Relaxed surfaces of Sc2CSe (P63/mmc)

Miller indices refer to the conventional cell with roughly a = 3.5 Å, c = 12.3 Å. A slab's termination, or an adsorbate's site, needn't be the most stable one. Unless it was free, the lattice is the bulk crystal's, which may come from another functional.

A (10-10) slab (6 C, 12 Sc and 6 Se atoms), relaxed in RPBE with the first 14 atoms held:
24
Lattice="3.5368 0 0 0 12.4512 0 0 0 25.1099" pbc="T T F"
Se 0 3.113 10.513
Sc 0 7.443 10.513
Sc 0 11.234 10.513
Sc 1.768 1.217 11.534
Sc 1.768 5.008 11.534
Se 1.768 9.338 11.534
C 0 0 12.555
C 0 6.226 12.555
Se 1.768 3.113 13.576
Sc 1.768 7.443 13.576
Sc 1.768 11.234 13.576
Sc 0 1.217 14.597
Sc 0 5.008 14.597
Se 0 9.338 14.597
Se 1.768 3.113 7.331
Sc 0 1.284 8.6
Sc 0 4.942 8.6
C 1.768 0.08 9.609
C 1.768 6.146 9.609
C 1.768 6.306 15.501
C 1.768 12.371 15.501
Sc 0 7.51 16.51
Sc 0 11.167 16.51
Se 1.768 9.338 17.779

A (10-10) slab (6 C, 12 Sc and 6 Se atoms), relaxed in RPBE with the first 16 atoms held:
24
Lattice="3.5368 0 0 0 12.4512 0 0 0 25.1099" pbc="T T F"
Se 1.768 3.113 6.081
Sc 0 1.284 7.35
Sc 0 4.942 7.35
C 1.768 0.08 8.359
C 1.768 6.146 8.359
Se 0 3.113 9.263
Sc 0 7.443 9.263
Sc 0 11.234 9.263
Sc 1.768 1.217 10.284
Sc 1.768 5.008 10.284
Se 1.768 9.338 10.284
C 0 0 11.305
C 0 6.226 11.305
Se 1.768 3.113 12.326
Sc 1.768 7.443 12.326
Sc 1.768 11.234 12.326
Sc 0 1.107 13.3
Sc 0 5.119 13.3
Se 0 9.338 13.272
C 1.768 6.365 14.242
C 1.768 12.311 14.242
Sc 0 7.553 15.247
Sc 0 11.124 15.247
Se 1.768 9.338 16.526

A (10-10) slab with N added as an adsorbate (12 C, 1 N, 24 Sc and 12 Se atoms), relaxed in RPBE with the first 32 atoms held:
49
Lattice="7.0736 0 0 0 12.4512 0 0 0 25.1099" pbc="T T F"
Se 1.768 3.113 6.081
Se 5.305 3.113 6.081
Sc 0 1.284 7.35
Sc 3.537 1.284 7.35
Sc 0 4.942 7.35
Sc 3.537 4.942 7.35
C 1.768 0.08 8.359
C 5.305 0.08 8.359
C 1.768 6.146 8.359
C 5.305 6.146 8.359
Se 0 3.113 9.263
Se 3.537 3.113 9.263
Sc 0 7.443 9.263
Sc 3.537 7.443 9.263
Sc 0 11.234 9.263
Sc 3.537 11.234 9.263
Sc 1.768 1.217 10.284
Sc 5.305 1.217 10.284
Sc 1.768 5.008 10.284
Sc 5.305 5.008 10.284
Se 1.768 9.338 10.284
Se 5.305 9.338 10.284
C 0 0 11.305
C 3.537 0 11.305
C 0 6.226 11.305
C 3.537 6.226 11.305
Se 1.768 3.113 12.326
Se 5.305 3.113 12.326
Sc 1.768 7.443 12.326
Sc 5.305 7.443 12.326
Sc 1.768 11.234 12.326
Sc 5.305 11.234 12.326
Sc 0.08 5.103 13.239
Sc 3.457 5.103 13.239
Sc 3.543 1.105 13.302
Sc 7.068 1.105 13.302
Se 3.538 9.319 13.3
Se 7.072 9.319 13.3
C 5.305 6.372 14.242
C 1.768 12.327 14.233
C 5.305 12.333 14.226
C 1.768 6.33 14.252
Sc 0.076 7.555 15.336
Sc 3.461 7.555 15.336
Sc 3.547 11.144 15.254
Sc 7.063 11.144 15.254
N 5.305 6.326 15.547
Se 1.768 9.337 16.593
Se 5.305 9.5 16.553

A (10-10) slab with N added as an adsorbate (12 C, 1 N, 24 Sc and 12 Se atoms), relaxed in RPBE with the first 32 atoms held:
49
Lattice="7.0736 0 0 0 12.4512 0 0 0 25.1099" pbc="T T F"
Se 1.768 3.113 6.081
Se 5.305 3.113 6.081
Sc 0 1.284 7.35
Sc 3.537 1.284 7.35
Sc 0 4.942 7.35
Sc 3.537 4.942 7.35
C 1.768 0.08 8.359
C 5.305 0.08 8.359
C 1.768 6.146 8.359
C 5.305 6.146 8.359
Se 0 3.113 9.263
Se 3.537 3.113 9.263
Sc 0 7.443 9.263
Sc 3.537 7.443 9.263
Sc 0 11.234 9.263
Sc 3.537 11.234 9.263
Sc 1.768 1.217 10.284
Sc 5.305 1.217 10.284
Sc 1.768 5.008 10.284
Sc 5.305 5.008 10.284
Se 1.768 9.338 10.284
Se 5.305 9.338 10.284
C 0 0 11.305
C 3.537 0 11.305
C 0 6.226 11.305
C 3.537 6.226 11.305
Se 1.768 3.113 12.326
Se 5.305 3.113 12.326
Sc 1.768 7.443 12.326
Sc 5.305 7.443 12.326
Sc 1.768 11.234 12.326
Sc 5.305 11.234 12.326
Sc 3.584 5.09 13.216
Sc 0.005 1.104 13.305
Sc 3.531 1.11 13.295
Sc 7.014 5.065 13.346
Se 0 9.325 13.294
Se 3.529 9.343 13.284
C 1.743 6.338 14.23
C 1.764 12.316 14.245
C 5.299 12.315 14.243
C 5.201 6.391 14.252
N 1.058 5.73 15.166
Sc 0 11.128 15.244
Sc 3.52 11.154 15.248
Sc 3.617 7.642 15.289
Sc 6.978 7.576 15.335
Se 1.748 9.357 16.528
Se 5.268 9.361 16.598
